Relaxed structures from a DFT study of the aqueous cleavage of the Si-Cl bond of Si(OSiH3)3-Cl (a cluster model of SiO2 with leftover Cl) by OH⁻; 3 further explicit waters

They can include metastable forms and fragments. Learned potentials proposed many of the starting structures.

The reactants' complex (1 Cl, 16 H, 7 O and 4 Si atoms, charge -1, singlet), relaxed in B3LYP-D4 in a continuum of water:
28
pbc="F F F"
Si -1.568 2.899 -0.256
O -0.354 1.778 -0.449
Si 0.98 1.132 0.181
O 0.652 0.469 1.615
Si 1.31 -0.329 2.919
O 1.611 0.051 -0.814
Si 2.27 -0.542 -2.207
Cl 2.362 2.647 0.478
O 0.308 -3.017 0.461
O -1.794 -1.735 -0.384
O -1.293 -0.333 -2.527
O -2.39 -0.075 1.545
H -2.784 2.354 -0.892
H -1.151 4.15 -0.929
H -1.787 3.149 1.186
H 1.761 0.68 3.904
H 0.249 -1.177 3.498
H 2.458 -1.147 2.469
H 3.745 -0.491 -2.08
H 1.835 0.279 -3.358
H 1.823 -1.943 -2.363
H 0.915 -3.052 -0.291
H -2.182 -0.729 0.795
H -2.513 -2.363 -0.543
H -0.93 0.489 -2.164
H -1.5 -0.891 -1.701
H -0.514 -2.525 0.111
H -1.522 0.273 1.795

The products' complex (1 Cl, 16 H, 7 O and 4 Si atoms, charge -1, singlet), relaxed in B3LYP-D4 in a continuum of water:
28
pbc="F F F"
Si -0.585 2.1 2.266
O 0.022 0.88 1.313
Si -0.444 -0.588 0.758
O -1.926 -0.894 1.321
Si -3.5 -1.343 1.139
O -0.456 -0.51 -0.874
Si -1.108 0.447 -2.069
Cl 3.545 -1.643 0.692
O 2.7 1.376 0.196
O 2.508 0.915 -2.579
O 0.543 -1.761 1.263
O 1.923 -1.838 -2.041
H 0.411 3.192 2.247
H -0.783 1.604 3.647
H -1.875 2.567 1.709
H -3.817 -2.366 2.161
H -3.706 -1.9 -0.219
H -4.36 -0.153 1.331
H -0.653 -0.095 -3.365
H -0.658 1.846 -1.892
H -2.586 0.386 -1.974
H 3.054 0.479 0.393
H 1.803 1.357 0.577
H 2.556 1.172 -1.632
H 2.491 -1.857 -1.238
H 1.523 -1.718 1.099
H 1.044 -1.603 -1.693
H 2.333 -0.049 -2.536
